Relaxed structures from a DFT study of N2O adsorbed on bare cubic TaN(100), distorted

They can include metastable forms and reference structures, such as a clean host or a free molecule. Learned potentials proposed many of the starting structures, and made any amorphous part.

A slab (50 N, 1 O and 48 Ta atoms), relaxed in vdW-DF2 with the first 32 atoms held:
99
Lattice="12.7711 0 0 0 12.7711 0 0 0 22.6424" pbc="T T F"
N 0 0 5.146
N 3.193 0 5.146
N 6.385 0 5.146
N 9.578 0 5.146
Ta 1.596 1.596 5.146
Ta 4.789 1.596 5.146
Ta 7.981 1.596 5.146
Ta 11.175 1.596 5.146
N 0 3.193 5.146
N 3.193 3.193 5.146
N 6.385 3.193 5.146
N 9.578 3.193 5.146
Ta 1.596 4.789 5.146
Ta 4.789 4.789 5.146
Ta 7.981 4.789 5.146
Ta 11.175 4.789 5.146
N 0 6.385 5.146
N 3.193 6.385 5.146
N 6.385 6.385 5.146
N 9.578 6.385 5.146
Ta 1.596 7.981 5.146
Ta 4.789 7.981 5.146
Ta 7.981 7.981 5.146
Ta 11.175 7.981 5.146
N 0 9.578 5.146
N 3.193 9.578 5.146
N 6.385 9.578 5.146
N 9.578 9.578 5.146
Ta 1.596 11.175 5.146
Ta 4.789 11.175 5.146
Ta 7.981 11.175 5.146
Ta 11.175 11.175 5.146
N 4.787 5.004 7.249
Ta 9.373 0.008 7.335
N 4.737 1.394 7.329
N 8.002 1.82 7.332
Ta 9.605 3.39 7.315
N 1.644 4.591 7.316
N 4.676 7.795 7.341
N 8.153 8.041 7.326
N 1.678 8.192 7.336
Ta 9.786 9.565 7.336
N 1.654 11.01 7.321
N 8.04 10.991 7.34
Ta 0.136 0.024 7.376
Ta 2.978 0 7.372
N 11.073 1.529 7.359
N 1.692 1.763 7.367
N 7.831 4.751 7.353
N 11.325 4.916 7.37
Ta 9.539 6.222 7.37
Ta 0.203 6.398 7.424
Ta 2.957 6.378 7.404
Ta 6.447 6.478 7.351
N 11.189 7.778 7.389
Ta 6.358 9.546 7.431
Ta 3.43 9.581 7.355
N 4.787 11.348 7.368
N 11.135 11.395 7.361
Ta 6.48 0.003 7.452
Ta 3.415 3.224 7.462
Ta 6.208 3.222 7.461
Ta 12.732 3.17 7.493
Ta 12.705 9.583 7.455
Ta 7.842 1.431 9.506
Ta 4.877 1.506 9.499
Ta 11.322 1.756 9.533
Ta 1.466 4.711 9.543
Ta 11.342 4.676 9.546
N 9.541 6.32 9.525
Ta 1.468 8.092 9.542
Ta 4.927 8.139 9.534
Ta 7.831 8.14 9.511
Ta 1.452 11.083 9.528
Ta 7.857 11.145 9.546
Ta 11.296 11.062 9.531
Ta 1.439 1.747 9.572
N 9.596 3.233 9.605
Ta 4.804 4.705 9.579
N 3.188 6.42 9.569
N 6.447 6.378 9.62
Ta 11.346 8.138 9.555
Ta 4.957 11.105 9.566
N 3.195 12.756 9.563
N 9.525 12.765 9.59
N 3.158 3.118 9.701
N 6.508 3.191 9.721
N 3.226 9.608 9.653
N 9.603 9.578 9.673
N 12.723 0.026 9.769
N 12.743 6.409 9.817
N 6.356 12.742 10.092
Ta 8.067 4.806 10.182
N 0.015 3.212 10.322
N 0.018 9.611 10.267
N 6.399 9.565 10.296
N 4.747 4.616 11.743
O 8.121 4.861 11.933
N 4.688 4.614 12.863

A slab (48 N and 48 Ta atoms), relaxed in rev-vdW-DF2 with the first 32 atoms held:
96
Lattice="12.4534 0 0 0 12.4534 0 0 0 22.0792" pbc="T T F"
N 0 0 5.018
N 3.113 0 5.018
N 6.226 0 5.018
N 9.339 0 5.018
Ta 1.557 1.557 5.018
Ta 4.67 1.557 5.018
Ta 7.783 1.557 5.018
Ta 10.897 1.557 5.018
N 0 3.113 5.018
N 3.113 3.113 5.018
N 6.226 3.113 5.018
N 9.339 3.113 5.018
Ta 1.557 4.67 5.018
Ta 4.67 4.67 5.018
Ta 7.783 4.67 5.018
Ta 10.897 4.67 5.018
N 0 6.226 5.018
N 3.113 6.226 5.018
N 6.226 6.226 5.018
N 9.339 6.226 5.018
Ta 1.557 7.783 5.018
Ta 4.67 7.783 5.018
Ta 7.783 7.783 5.018
Ta 10.897 7.783 5.018
N 0 9.339 5.018
N 3.113 9.339 5.018
N 6.226 9.339 5.018
N 9.339 9.339 5.018
Ta 1.557 10.897 5.018
Ta 4.67 10.897 5.018
Ta 7.783 10.897 5.018
Ta 10.897 10.897 5.018
Ta 2.95 0 7.168
Ta 9.178 -0.001 7.167
N 4.653 1.38 7.154
N 10.88 1.381 7.155
N 1.573 1.734 7.159
N 7.799 1.733 7.16
Ta 3.28 3.113 7.169
Ta 9.505 3.113 7.169
N 1.573 4.492 7.16
N 7.799 4.493 7.16
N 4.653 4.846 7.154
N 10.88 4.845 7.155
Ta 2.95 6.226 7.168
Ta 9.178 6.226 7.167
N 4.653 7.607 7.154
N 10.88 7.608 7.155
N 1.573 7.961 7.159
N 7.799 7.96 7.159
Ta 3.281 9.34 7.17
Ta 9.505 9.34 7.168
N 1.572 10.719 7.159
N 7.798 10.719 7.159
N 4.654 11.072 7.154
N 10.881 11.072 7.155
Ta 0.115 0 7.255
Ta 6.34 0 7.256
Ta 6.107 3.113 7.251
Ta 12.335 3.113 7.251
Ta 0.115 6.227 7.255
Ta 6.341 6.226 7.256
Ta 6.107 9.339 7.25
Ta 12.335 9.34 7.251
Ta 1.47 1.504 9.27
Ta 7.694 1.5 9.271
Ta 4.752 1.577 9.264
Ta 10.979 1.583 9.264
Ta 4.751 4.648 9.264
Ta 10.978 4.643 9.264
Ta 1.468 4.724 9.27
Ta 7.694 4.727 9.271
Ta 1.469 7.73 9.27
Ta 7.693 7.726 9.27
Ta 4.751 7.804 9.263
Ta 10.978 7.811 9.263
Ta 1.469 10.95 9.27
Ta 4.751 10.876 9.264
Ta 10.978 10.871 9.264
Ta 7.695 10.953 9.27
N 3.102 0 9.439
N 9.33 0 9.435
N 3.126 3.113 9.414
N 9.351 3.113 9.414
N 3.102 6.226 9.438
N 9.33 6.227 9.435
N 3.126 9.34 9.414
N 9.351 9.34 9.414
N 6.184 -0.001 9.721
N 12.411 0 9.713
N 0.039 3.113 9.666
N 6.264 3.113 9.66
N 6.183 6.226 9.72
N 12.409 6.227 9.712
N 0.039 9.34 9.665
N 6.264 9.34 9.66

A slab (48 N and 48 Ta atoms), relaxed in vdW-DF2 with the first 32 atoms held:
96
Lattice="12.7711 0 0 0 12.7711 0 0 0 22.6424" pbc="T T F"
N 0 0 5.146
N 3.193 0 5.146
N 6.385 0 5.146
N 9.578 0 5.146
Ta 1.596 1.596 5.146
Ta 4.789 1.596 5.146
Ta 7.981 1.596 5.146
Ta 11.175 1.596 5.146
N 0 3.193 5.146
N 3.193 3.193 5.146
N 6.385 3.193 5.146
N 9.578 3.193 5.146
Ta 1.596 4.789 5.146
Ta 4.789 4.789 5.146
Ta 7.981 4.789 5.146
Ta 11.175 4.789 5.146
N 0 6.385 5.146
N 3.193 6.385 5.146
N 6.385 6.385 5.146
N 9.578 6.385 5.146
Ta 1.596 7.981 5.146
Ta 4.789 7.981 5.146
Ta 7.981 7.981 5.146
Ta 11.175 7.981 5.146
N 0 9.578 5.146
N 3.193 9.578 5.146
N 6.385 9.578 5.146
N 9.578 9.578 5.146
Ta 1.596 11.175 5.146
Ta 4.789 11.175 5.146
Ta 7.981 11.175 5.146
Ta 11.175 11.175 5.146
Ta 9.341 0.027 7.338
N 1.633 1.773 7.34
Ta 6.138 3.107 7.338
Ta 9.608 3.38 7.349
N 1.538 4.598 7.308
N 7.728 4.593 7.313
N 4.922 4.987 7.295
N 4.744 7.73 7.339
N 1.745 8.133 7.316
Ta 9.838 9.567 7.32
N 1.673 10.955 7.315
N 8.069 11.011 7.341
N 4.7 11.335 7.34
Ta 0.089 0.015 7.398
N 4.592 1.369 7.384
N 11.045 1.518 7.353
N 8.005 1.827 7.359
Ta 3.299 3.231 7.404
N 11.316 4.955 7.387
Ta 3.038 6.299 7.396
Ta 9.523 6.288 7.377
Ta 0.194 6.405 7.434
Ta 6.58 6.487 7.35
N 11.16 7.756 7.388
N 8.184 8.149 7.366
Ta 3.471 9.531 7.352
Ta 6.401 9.578 7.416
Ta 12.74 9.555 7.425
N 11.105 11.404 7.39
Ta 2.905 12.763 7.372
Ta 6.393 12.754 7.428
Ta 12.678 3.163 7.497
Ta 4.812 1.348 9.524
Ta 7.702 1.442 9.521
Ta 11.227 1.777 9.547
Ta 4.605 4.529 9.465
Ta 1.467 4.675 9.545
Ta 8.207 5.036 9.459
Ta 1.478 8.073 9.53
Ta 5.014 8.11 9.513
Ta 7.902 8.245 9.526
Ta 11.375 11.026 9.549
Ta 1.493 11.065 9.516
N 9.447 0.086 9.571
Ta 1.375 1.688 9.568
N 9.565 3.28 9.646
Ta 11.381 4.69 9.581
N 3.256 6.327 9.585
N 6.515 6.439 9.635
Ta 11.357 8.094 9.557
N 3.247 9.563 9.633
Ta 4.941 11.113 9.565
Ta 7.832 11.244 9.561
N 3.125 12.681 9.616
N 6.253 3.122 9.669
N 9.668 6.47 9.677
N 9.644 9.642 9.656
N 12.668 0.017 9.792
N 3.127 3.074 9.782
N 0.02 6.388 9.844
N 12.749 3.177 10.334
N 0.061 9.572 10.278
N 6.409 9.591 10.297
N 6.336 12.741 10.273
